Relaxed point defects in Zn2Ga2O5 (R3m)

Each is one defect in a periodic cell, named by the atoms that it adds and removes. Nearby atoms may have rearranged, and its site needn't be the most stable one. Unless it was free, the lattice is the bulk crystal's, which may come from another functional.

One interstitial Zn atom (Ga18O45Zn19), loosely relaxed in r2SCAN:
82
Lattice="-9.5292 0 0 -4.7646 8.2525 0 -1.5882 -0.9169 -11.2117" pbc="T T T"
Zn -4.854 -0.747 -11.204
Zn -12.696 1.832 -11.189
Zn -9.537 1.826 -11.161
Zn -6.355 1.837 -11.187
Zn -7.839 4.427 -11.199
Zn -14.287 4.59 -11.194
Zn -12.716 7.336 -11.162
Zn -11.193 4.539 -11.001
O -7.975 6.405 -10.766
O -11.132 0.871 -10.465
O -7.933 0.925 -10.494
O -9.482 3.689 -10.47
O -14.338 6.427 -10.468
O -11.078 6.449 -10.473
O -4.761 0.962 -10.42
O -12.774 3.629 -10.44
O -6.31 3.655 -10.418
Ga -7.947 6.42 -8.933
O -11.121 4.586 -8.573
Ga -11.12 0.908 -8.489
Ga -7.944 0.921 -8.491
Ga -4.758 0.933 -8.456
O -9.53 1.836 -8.532
O -6.362 1.834 -8.473
O -3.166 1.833 -8.475
Ga -9.523 3.677 -8.474
Ga -6.34 3.675 -8.453
O -4.76 4.597 -8.47
Ga -14.301 6.423 -8.492
Ga -11.109 6.424 -8.477
O -12.704 7.341 -8.534
Ga -12.713 3.664 -8.441
O -7.932 4.682 -8.372
O -9.445 7.301 -8.369
O -6.443 7.281 -8.361
O -7.949 0.914 -6.489
O -11.101 0.97 -6.515
O -4.768 0.971 -6.491
O -9.585 3.642 -6.52
O -6.309 3.642 -6.489
O -12.685 3.677 -6.488
O -14.232 6.407 -6.516
O -11.17 6.381 -6.521
Zn -6.241 7.395 -5.973
Zn -7.951 4.442 -5.931
O -7.949 6.412 -5.919
Zn -9.655 7.396 -5.948
Zn -9.521 1.83 -5.769
Zn -6.37 1.825 -5.771
Zn -3.163 1.85 -5.798
Zn -11.123 4.58 -5.754
Zn -4.74 4.588 -5.8
Zn -12.7 7.347 -5.768
Ga -7.94 6.424 -4.044
O -3.182 1.841 -3.853
O -7.964 4.498 -3.886
O -4.762 4.577 -3.855
O -9.619 7.362 -3.9
O -6.274 7.381 -3.926
O -6.365 1.828 -3.82
O -9.53 1.852 -3.829
O -11.112 4.586 -3.817
O -12.689 7.326 -3.828
Ga -7.945 0.917 -2.882
Ga -4.786 0.932 -2.892
Ga -1.587 0.944 -2.914
Ga -6.349 3.645 -2.886
Ga -3.186 3.663 -2.887
Ga -11.14 6.408 -2.85
Ga -4.741 6.406 -2.915
Ga -9.552 3.653 -2.845
O -9.536 -0.004 -1.991
O -6.357 -0.009 -1.912
O -3.193 0.118 -1.929
O -11.134 2.735 -1.926
O -7.952 2.755 -1.91
O -4.765 2.751 -1.93
O -6.251 5.428 -1.923
O -12.727 5.499 -1.929
O -9.667 5.424 -1.804
Zn -7.964 6.4 -1.607
Zn -9.466 0.035 -0.088

One interstitial Zn atom (Ga18O45Zn19, charge +1, atomic moments summing to 0.7 μB), loosely relaxed in r2SCAN:
82
Lattice="-9.5292 0 0 -4.7646 8.2525 0 -1.5882 -0.9169 -11.2117" pbc="T T T"
Zn -4.856 -0.743 -11.2
Zn -12.696 1.831 -11.179
Zn -9.538 1.825 -11.159
Zn -6.354 1.833 -11.178
Zn -7.835 4.418 -11.193
Zn -14.288 4.589 -11.184
Zn -12.718 7.336 -11.16
Zn -11.2 4.537 -10.992
O -7.981 6.398 -10.774
O -11.131 0.869 -10.468
O -7.934 0.924 -10.498
O -9.486 3.693 -10.482
O -14.339 6.427 -10.472
O -11.076 6.447 -10.485
O -4.76 0.961 -10.419
O -12.776 3.626 -10.438
O -6.308 3.651 -10.418
Ga -7.948 6.419 -8.939
O -11.126 4.585 -8.575
Ga -11.12 0.91 -8.491
Ga -7.945 0.921 -8.491
Ga -4.758 0.934 -8.453
O -9.531 1.84 -8.538
O -6.363 1.833 -8.471
O -3.167 1.832 -8.472
Ga -9.528 3.678 -8.477
Ga -6.338 3.672 -8.45
O -4.761 4.597 -8.469
Ga -14.301 6.421 -8.493
Ga -11.114 6.422 -8.479
O -12.705 7.341 -8.539
Ga -12.717 3.662 -8.431
O -7.934 4.678 -8.385
O -9.449 7.299 -8.382
O -6.445 7.282 -8.372
O -7.951 0.914 -6.489
O -11.1 0.967 -6.514
O -4.767 0.966 -6.488
O -9.586 3.644 -6.521
O -6.311 3.642 -6.486
O -12.688 3.674 -6.476
O -14.237 6.406 -6.515
O -11.171 6.38 -6.522
Zn -9.657 7.392 -5.954
Zn -6.245 7.393 -5.979
Zn -7.953 4.441 -5.94
O -7.951 6.41 -5.929
Zn -9.522 1.831 -5.774
Zn -6.371 1.823 -5.776
Zn -3.162 1.844 -5.794
Zn -11.124 4.58 -5.753
Zn -4.743 4.588 -5.796
Zn -12.702 7.346 -5.774
Ga -7.942 6.423 -4.065
O -7.961 4.514 -3.882
O -9.606 7.357 -3.893
O -6.288 7.372 -3.917
O -6.362 1.831 -3.821
O -3.178 1.835 -3.844
O -9.527 1.855 -3.83
O -11.104 4.591 -3.809
O -4.765 4.582 -3.844
O -12.687 7.327 -3.831
Ga -7.942 0.919 -2.888
Ga -4.785 0.935 -2.891
Ga -1.581 0.947 -2.913
Ga -6.347 3.646 -2.886
Ga -3.182 3.666 -2.881
Ga -4.737 6.411 -2.913
Ga -9.548 3.654 -2.845
Ga -11.139 6.412 -2.849
O -9.535 0 -1.992
O -6.351 -0.008 -1.915
O -3.191 0.104 -1.926
O -11.13 2.738 -1.921
O -7.949 2.763 -1.912
O -4.763 2.754 -1.925
O -6.264 5.439 -1.918
O -12.724 5.503 -1.923
O -9.65 5.437 -1.8
Zn -7.961 6.403 -1.609
Zn -9.468 0.032 -0.086
